Relaxed point defects in CdBeMg2S4 (Pmn21)

Each is one defect in a periodic cell, named by the atoms that it adds and removes. Nearby atoms may have rearranged, and its site needn't be the most stable one. Unless it was free, the lattice is the bulk crystal's, which may come from another functional.

Ag in place of one Cd atom (AgBe8Cd7Mg16S32, charge +1, atomic moments summing to 1.4 μB), relaxed in r2SCAN+rVV10:
64
Lattice="7.8028 6.7041 -6.329 7.8028 -6.7041 -6.329 -7.8028 6.7041 -6.329" pbc="T T T"
S 6.086 4.547 -16.556
S 9.534 4.541 -16.556
Be 7.813 5.544 -15.815
Cd 3.905 5.656 -15.817
S 7.807 5.427 -13.697
S 2.164 2.117 -13.36
S 5.588 2.202 -13.388
S 10.014 2.201 -13.387
S 2.147 8.917 -13.378
S 3.872 5.841 -13.274
Cd 7.804 1.044 -12.665
Mg 1.966 11.25 -12.65
Ag -0.011 1.072 -12.595
Be 3.918 1.112 -12.594
Be 11.694 1.113 -12.612
Mg 1.951 4.491 -12.626
Mg 5.823 4.529 -12.645
Mg 9.788 4.527 -12.639
Cd 0.006 7.732 -12.632
Be 3.882 7.885 -12.642
S 3.92 1.26 -10.501
S 11.707 1.264 -10.516
S 3.892 7.976 -10.531
S 6.078 -2.188 -10.204
S 9.538 -2.193 -10.195
S -1.718 4.523 -10.213
S 1.728 4.526 -10.207
S 6.073 4.528 -10.215
S 9.534 4.531 -10.207
S 0.032 0.889 -10.104
S 7.81 0.857 -10.126
S 0.002 7.57 -10.087
Be 7.808 -1.173 -9.476
Cd 3.908 -1.053 -9.478
Mg -1.924 2.213 -9.485
Mg 1.957 2.222 -9.463
Mg 5.891 2.208 -9.473
Mg 9.732 2.208 -9.48
Be 0.003 5.538 -9.466
Be 7.798 5.563 -9.532
Cd -3.885 5.661 -9.498
Cd 3.894 5.667 -9.499
Mg -1.923 8.929 -9.501
Mg 1.931 8.924 -9.499
S 7.806 -1.272 -7.359
S 7.797 5.574 -7.412
S 0.003 5.438 -7.347
S 5.643 -4.593 -7.07
S -2.184 2.166 -7.061
S 2.198 2.17 -7.044
S 5.662 2.207 -7.042
S 3.881 5.823 -6.951
S 3.938 -0.867 -6.935
S -3.878 5.826 -6.948
Cd 0.007 1.05 -6.373
Mg 5.86 -2.228 -6.306
Be 3.93 1.177 -6.3
Mg -1.96 4.474 -6.306
Mg 1.964 4.476 -6.297
Mg 5.835 4.538 -6.32
S 3.912 1.272 -4.187
S 0.002 0.871 -3.831
Mg -1.925 2.188 -3.194
Mg 1.924 2.184 -3.171

Ag in place of one Cd atom (AgBe20Cd19Mg40S80, charge -1), relaxed in r2SCAN+rVV10:
160
Lattice="-15.6057 0 0 -7.8028 -6.7041 12.658 -7.8028 13.4081 6.329" pbc="T T T"
S -11.692 1.275 2.138
S -3.913 1.275 2.138
S -17.332 4.53 2.444
S -13.878 4.529 2.444
S -9.526 4.533 2.444
S -6.079 4.533 2.445
S -15.606 0.85 2.59
S -7.803 0.866 2.566
Mg -17.511 2.186 3.14
Mg -13.699 2.185 3.14
Be -7.802 -1.169 3.187
Be -15.604 -1.139 3.201
Cd -11.716 -1.036 3.164
Cd -3.888 -1.036 3.163
Mg -9.736 2.211 3.178
Mg -5.87 2.211 3.178
Be -15.605 5.537 3.18
Be -7.802 5.549 3.186
Cd -11.711 5.658 3.166
Cd -3.895 5.658 3.166
S -15.606 -1.289 5.325
S -7.803 -1.271 5.308
S -15.605 5.438 5.303
S -7.803 5.463 5.308
S -17.793 2.183 5.594
S -13.418 2.183 5.594
S -9.972 2.188 5.614
S -5.633 2.189 5.614
S -21.228 8.92 5.623
S -17.781 8.887 5.608
S -13.431 8.887 5.608
S -9.984 8.919 5.623
S -19.512 -0.864 5.717
S -11.699 -0.864 5.717
S -19.511 5.847 5.717
S -11.7 5.847 5.717
Mg -9.773 -2.21 6.348
Mg -5.832 -2.21 6.348
Cd -7.802 1.044 6.339
Cd -15.605 1.051 6.291
Be -19.508 1.171 6.347
Be -11.702 1.17 6.347
Mg -17.582 4.494 6.326
Mg -13.63 4.493 6.326
Mg -9.768 4.509 6.339
Mg -5.837 4.51 6.339
Cd -15.606 7.753 6.334
Cd -7.802 7.792 6.333
Be -19.514 7.883 6.347
Be -11.698 7.883 6.347
Mg -17.58 11.208 6.343
Mg -13.631 11.208 6.343
Mg -21.48 11.275 6.337
Mg -9.731 11.274 6.337
Mg -17.582 -2.204 6.35
Mg -13.629 -2.204 6.35
S -19.51 1.26 8.47
S -11.7 1.259 8.47
S -19.507 7.97 8.468
S -11.704 7.97 8.468
S -17.337 -2.178 8.782
S -13.874 -2.179 8.782
S -9.525 -2.192 8.773
S -6.08 -2.192 8.774
S -21.683 4.522 8.773
S -17.332 4.522 8.76
S -13.878 4.521 8.761
S -9.528 4.523 8.772
S -21.684 11.229 8.78
S -17.332 11.231 8.774
S -13.878 11.231 8.775
S -9.526 11.228 8.78
S -15.605 0.868 8.858
S -7.803 0.864 8.886
S -23.408 7.571 8.883
S -15.605 7.571 8.879
Mg -17.545 -4.5 9.512
Mg -13.665 -4.501 9.512
Be -15.605 -1.162 9.509
Be -7.802 -1.175 9.516
Cd -19.52 -1.057 9.519
Cd -11.69 -1.058 9.519
Mg -21.476 2.203 9.509
Mg -17.535 2.2 9.494
Mg -13.676 2.2 9.494
Mg -9.735 2.203 9.509
Be -23.408 5.539 9.512
Be -15.605 5.535 9.501
Cd -19.504 5.657 9.5
Cd -11.706 5.657 9.5
Mg -21.477 8.92 9.503
Mg -17.537 8.914 9.502
Mg -13.673 8.914 9.502
Mg -9.734 8.92 9.503
Mg -21.489 -4.517 9.558
Mg -9.72 -4.517 9.557
S -23.408 -1.265 11.633
S -15.605 -1.252 11.632
S -23.409 5.442 11.633
S -15.606 5.438 11.618
S -21.204 -4.524 11.943
S -17.757 -4.521 11.941
S -13.456 -4.521 11.941
S -10.01 -4.522 11.942
S -21.235 2.185 11.941
S -17.78 2.182 11.926
S -13.431 2.182 11.926
S -9.976 2.185 11.941
S -25.585 8.886 11.937
S -21.233 8.885 11.938
S -17.781 8.884 11.927
S -13.43 8.884 11.928
S -19.509 5.839 12.043
S -11.703 5.839 12.043
S -19.515 -0.861 12.061
S -11.697 -0.86 12.061
Cd -15.606 -5.664 12.675
Ag -23.413 -5.61 12.702
Be -19.513 -5.511 12.662
Be -11.699 -5.51 12.662
Mg -21.444 -2.249 12.662
Mg -17.578 -2.203 12.666
Mg -13.633 -2.203 12.666
Mg -9.767 -2.248 12.662
Cd -23.408 1.036 12.671
Cd -15.605 1.055 12.675
Be -19.505 1.171 12.679
Be -11.705 1.172 12.679
Mg -25.378 4.502 12.674
Mg -21.439 4.502 12.674
Mg -17.574 4.5 12.662
Mg -13.637 4.5 12.662
Cd -23.409 7.758 12.671
Cd -15.606 7.75 12.673
Be -19.504 7.873 12.678
Be -11.707 7.874 12.677
S -19.5 1.275 14.8
S -11.709 1.275 14.8
S -27.317 7.977 14.793
S -19.498 7.977 14.793
S -25.139 4.531 15.102
S -21.677 4.531 15.103
S -17.336 4.525 15.081
S -13.874 4.525 15.082
S -23.408 0.874 15.217
S -15.605 0.881 15.22
S -23.408 7.573 15.213
S -15.605 7.564 15.191
Mg -25.343 2.213 15.834
Mg -21.472 2.213 15.834
Be -23.408 5.538 15.843
Cd -27.322 5.669 15.844
Cd -19.493 5.669 15.844
Mg -17.537 2.225 15.853
Mg -13.672 2.225 15.853
Be -15.605 5.529 15.855
S -15.606 5.465 17.93
S -23.409 5.429 17.962
S -27.299 5.846 18.38
S -19.518 5.846 18.38

Ag in place of one Cd atom (AgBe20Cd19Mg40S80, atomic moments summing to 0.7 μB), relaxed in r2SCAN+rVV10:
160
Lattice="-15.6057 0 0 -7.8028 -6.7041 12.658 -7.8028 13.4081 6.329" pbc="T T T"
S -11.686 1.271 2.148
S -3.919 1.271 2.148
S -13.872 4.529 2.45
S -9.526 4.53 2.446
S -6.08 4.529 2.446
S -17.339 4.529 2.45
S -15.605 0.922 2.552
S -7.803 0.866 2.563
Be -7.802 -1.168 3.194
Be -15.605 -1.121 3.157
Cd -11.702 -1.043 3.176
Cd -3.902 -1.043 3.176
Mg -17.544 2.207 3.177
Mg -13.667 2.208 3.176
Mg -9.727 2.212 3.187
Mg -5.878 2.211 3.187
Be -15.606 5.534 3.184
Be -7.803 5.547 3.185
Cd -11.701 5.663 3.173
Cd -3.905 5.663 3.174
S -7.803 -1.269 5.316
S -15.606 -1.24 5.284
S -15.606 5.432 5.303
S -7.803 5.458 5.304
S -17.796 2.193 5.612
S -13.415 2.194 5.611
S -9.97 2.189 5.618
S -5.636 2.19 5.617
S -21.247 8.937 5.607
S -17.78 8.883 5.603
S -13.432 8.883 5.602
S -9.965 8.936 5.608
S -19.514 -0.861 5.724
S -11.698 -0.861 5.724
S -19.523 5.86 5.717
S -11.69 5.86 5.717
Mg -17.57 -2.191 6.333
Mg -13.641 -2.191 6.333
Cd -7.802 1.045 6.347
Cd -15.605 1.075 6.32
Mg -17.588 4.511 6.335
Mg -13.624 4.512 6.336
Mg -9.767 4.509 6.343
Mg -5.839 4.509 6.344
Cd -15.606 7.745 6.335
Cd -7.803 7.774 6.336
Be -19.521 7.898 6.344
Be -11.691 7.897 6.343
Mg -17.564 11.194 6.345
Mg -13.647 11.194 6.345
Mg -21.457 11.283 6.323
Mg -9.755 11.282 6.323
Mg -9.774 -2.213 6.355
Mg -5.832 -2.213 6.355
Be -19.514 1.172 6.352
Be -11.697 1.173 6.352
S -19.513 1.262 8.473
S -11.699 1.261 8.473
S -19.517 7.981 8.462
S -11.694 7.981 8.462
S -17.33 -2.176 8.767
S -13.881 -2.175 8.768
S -9.533 -2.204 8.793
S -6.071 -2.205 8.794
S -21.685 4.521 8.773
S -17.338 4.526 8.766
S -13.873 4.525 8.766
S -9.526 4.521 8.771
S -17.33 11.231 8.775
S -13.881 11.231 8.776
S -21.687 11.255 8.755
S -9.523 11.255 8.755
S -7.803 0.846 8.894
S -15.606 0.872 8.872
S -23.408 7.576 8.879
S -15.606 7.568 8.88
Mg -21.477 -4.534 9.524
Mg -17.535 -4.495 9.5
Mg -13.676 -4.495 9.5
Mg -9.733 -4.533 9.524
Be -15.606 -1.159 9.507
Be -7.802 -1.191 9.526
Cd -19.505 -1.052 9.508
Cd -11.705 -1.052 9.508
Mg -21.482 2.201 9.506
Mg -17.539 2.206 9.497
Mg -13.672 2.206 9.497
Mg -9.729 2.201 9.505
Be -23.408 5.541 9.509
Be -15.606 5.532 9.502
Cd -19.512 5.666 9.495
Cd -11.699 5.666 9.495
Mg -21.483 8.934 9.495
Mg -17.54 8.912 9.498
Mg -13.671 8.911 9.498
Mg -9.727 8.934 9.495
S -23.408 -1.302 11.646
S -15.606 -1.257 11.629
S -23.409 5.441 11.627
S -15.606 5.424 11.62
S -17.768 -4.513 11.935
S -13.445 -4.513 11.935
S -21.241 2.17 11.936
S -17.788 2.171 11.928
S -13.424 2.17 11.929
S -9.971 2.17 11.935
S -25.58 8.896 11.929
S -21.238 8.896 11.929
S -17.787 8.886 11.926
S -13.425 8.886 11.926
S -21.209 -4.602 11.962
S -10.005 -4.601 11.961
S -19.514 5.839 12.04
S -11.698 5.839 12.04
S -19.522 -0.885 12.055
S -11.689 -0.885 12.056
Cd -15.606 7.752 12.63
Cd -15.606 -5.662 12.676
Ag -23.411 -5.564 12.662
Be -19.468 -5.549 12.689
Be -11.744 -5.549 12.688
Mg -21.443 -2.26 12.681
Mg -9.768 -2.259 12.681
Mg -17.572 -2.199 12.673
Mg -13.64 -2.198 12.674
Cd -23.409 1.019 12.667
Cd -15.606 1.056 12.666
Be -19.514 1.157 12.675
Be -11.696 1.157 12.675
Mg -25.375 4.494 12.663
Mg -21.443 4.494 12.663
Mg -17.582 4.495 12.655
Mg -13.63 4.495 12.655
Cd -23.409 7.756 12.66
Be -19.513 7.875 12.668
Be -11.7 7.875 12.668
S -19.503 1.27 14.794
S -11.707 1.27 14.794
S -27.305 7.973 14.789
S -19.511 7.974 14.79
S -25.131 4.52 15.092
S -21.686 4.52 15.092
S -17.337 4.528 15.086
S -13.874 4.528 15.087
S -23.409 0.863 15.212
S -15.606 0.875 15.21
S -23.409 7.571 15.207
S -15.606 7.576 15.166
Mg -25.339 2.205 15.83
Mg -21.477 2.205 15.829
Mg -17.537 2.216 15.833
Mg -13.674 2.215 15.832
Be -23.408 5.536 15.834
Be -15.606 5.554 15.796
Cd -27.3 5.66 15.822
Cd -19.517 5.66 15.822
S -15.606 5.571 17.903
S -23.409 5.44 17.955
S -27.28 5.835 18.368
S -19.537 5.835 18.368
